Relaxed surfaces of Fe6SiB2 (Immm)

Miller indices refer to the conventional cell with roughly a = 6.7 Å, b = 6.9 Å, c = 7.6 Å. A slab's termination, or an adsorbate's site, needn't be the most stable one. Unless it was free, the lattice is the bulk crystal's, which may come from another functional.

A (110) slab (12 B, 36 Fe and 6 Si atoms, net moment 84.3 μB), relaxed in r2SCAN with the first 21 atoms held:
54
Lattice="6.1888 0 0 -1.233 6.0647 0 0 0 27.9425" pbc="T T F"
Fe 1.747 1.073 11.296
Fe 4.252 4.139 11.296
Fe 4.109 1.699 11.858
Si 5.892 0.242 12.311
Si 2.182 3.275 12.311
Fe 0.254 4.85 12.763
Fe 0.111 2.41 13.326
Fe 2.616 5.476 13.326
Fe 2.376 1.329 13.748
Fe 4.127 3.472 13.748
B 4.515 1.368 14.02
Fe 6.171 0.015 14.629
B -0.316 4.156 14.705
B 0.82 5.546 14.705
Fe 1.755 3.623 14.78
B 3.411 2.27 15.39
Fe 3.799 0.166 15.661
Fe 5.55 2.309 15.661
Fe 1.626 1.228 16.084
Fe 4.077 4.227 16.084
Fe 0.25 4.853 16.647
Fe 0.525 4.628 7.278
Si 2.404 3.092 7.438
Si 6.009 0.147 7.524
Fe 4.162 1.656 8.029
Fe 0.331 2.298 8.557
Fe 2.769 5.282 8.557
Fe 1.81 0.324 8.923
Fe 4.999 4.226 8.923
B 0.964 4.269 9.308
Fe 2.633 2.906 9.815
B 3.551 0.99 9.943
B 4.693 2.387 9.943
Fe 5.618 0.466 10.008
B -0.15 5.18 10.598
Fe 0.231 3.08 10.889
Fe 1.984 5.225 10.889
Si 5.767 0.345 17.104
Si 2.027 3.401 17.082
Fe 3.834 1.924 17.59
Fe 0.022 2.505 18.141
Fe 2.505 5.544 18.141
Fe 1.54 0.515 18.552
Fe 4.758 4.453 18.552
B 0.726 4.464 18.707
Fe 2.346 3.14 19.377
Fe 5.366 0.672 19.662
B 3.309 1.235 19.659
B 4.405 2.576 19.659
B -0.434 5.412 20.255
Fe 0.028 3.329 20.378
Fe 1.699 5.374 20.378
Fe 1.404 1.338 20.736
Fe 3.924 4.422 20.736

A (011) slab (8 B, 24 Fe and 4 Si atoms, net moment 57 μB), relaxed in r2SCAN with the first 13 atoms held:
36
Lattice="6.1888 0 0 -2.6261 5.604 0 0 0 24.0931" pbc="T T F"
Fe 5.499 0.438 10.055
B 3.714 1.573 10.585
Fe 1.575 1.361 10.76
Fe 2.999 3.6 10.76
Fe -0.818 2.797 11.425
Fe 0.683 5.158 11.425
B 1.253 3.138 11.841
Fe -1.68 5.002 12.252
Si 5.092 0.697 12.435
Fe 3.049 1.996 12.618
B 0.117 3.86 13.029
Fe 0.686 1.84 13.445
Fe 2.187 4.202 13.445
Fe 3.435 1.75 7.085
Si 1.424 3.029 7.159
Fe -0.57 4.297 7.47
B 5.073 0.709 7.955
Fe 0.923 0.964 8.233
Fe 3.082 4.359 8.233
Fe 3.276 0.274 8.913
Fe 4.705 2.521 8.913
B 2.563 2.305 9.034
Fe 0.839 3.401 9.617
Si -1.229 4.716 9.857
Fe 2.422 0.022 14.111
Fe 4.57 3.401 14.111
B -2.301 5.397 14.263
Fe 4.705 0.943 14.747
Si 2.59 2.288 15.122
Fe 0.548 3.586 15.293
B -1.232 4.718 15.763
Fe 0.668 1.075 15.945
Fe 2.873 4.543 15.945
Fe 3.151 0.244 16.433
Fe 4.679 2.647 16.433
B 5.098 0.693 16.845

A (121) slab (16 B, 48 Fe and 8 Si atoms, net moment 113.3 μB), relaxed in r2SCAN with the first 26 atoms held:
72
Lattice="6.1888 0 0 -1.3931 10.1734 0 0 0 25.231" pbc="T T F"
B 5.237 0.717 10.535
Fe 3.049 7.09 10.848
Fe 3.309 4.381 11.065
Fe 5.625 2.701 11.286
Si 5.092 5.879 11.352
Fe 4.559 9.057 11.418
Fe 0.686 7.378 11.639
Fe 0.947 4.668 11.856
B 0.152 0.868 12.168
Fe 1.808 2.349 12.268
Fe 0.544 9.795 12.29
Fe 4.201 0.775 12.426
B 3.879 2.855 12.452
Si 2.614 8.555 12.779
B 2.743 4.082 13.106
Fe 2.42 6.161 13.132
Fe 4.813 4.587 13.291
Fe 4.685 7.314 13.268
B 0.281 6.068 13.39
Fe 5.675 2.268 13.702
Fe 4.542 9.732 13.919
Fe 0.669 8.052 14.141
Si 1.529 1.057 14.206
Fe 0.997 4.235 14.272
Fe 3.312 2.555 14.493
Fe 2.18 10.019 14.711
Si 5.044 7.995 7.174
Fe 4.623 5.649 7.422
B 5.078 3.668 7.562
Fe 0.879 4.068 7.675
Fe 0.717 6.592 7.658
B 2.564 5.541 7.782
Si 3.99 0.115 7.934
Fe 2.015 1.479 8.176
Fe 2.928 7.629 8.317
Fe 0.643 9.109 8.276
Fe 3.29 3.747 8.503
Fe 5.514 1.991 8.704
Fe 4.536 9.525 8.971
B 3.662 5.733 9.319
Fe 5.478 4.477 9.481
Fe -0.861 7.173 9.474
Fe 1.585 5.596 9.631
B 1.238 7.659 9.616
Si 1.379 3.174 9.903
Fe 1.146 0.819 10.281
Fe 3.493 1.961 10.347
B 0.11 8.906 10.28
Fe 2.197 9.48 10.337
B 1.354 6.221 14.993
Fe 3.113 4.967 15.191
Fe 3.03 7.61 15.214
Fe -0.735 6.117 15.289
B -1.066 8.207 15.282
Si 5.24 3.772 15.666
Fe 5.063 1.333 15.94
B 4.013 9.432 15.947
Fe 1.172 2.515 16.036
B 2.974 1.224 16.239
Fe -0.079 9.935 16.164
Fe 0.687 7.622 16.529
Fe 1.131 4.99 16.862
Fe 3.345 3.173 17.057
Fe 2.27 9.477 17.157
Fe 4.592 7.957 17.292
Fe 4.465 5.452 17.373
Si 2.574 6.916 17.7
B 4.044 1.359 17.795
Fe 5.884 0.27 17.924
Fe 5.751 2.809 17.865
B 1.541 3.315 17.988
Fe 1.93 1.35 18.084
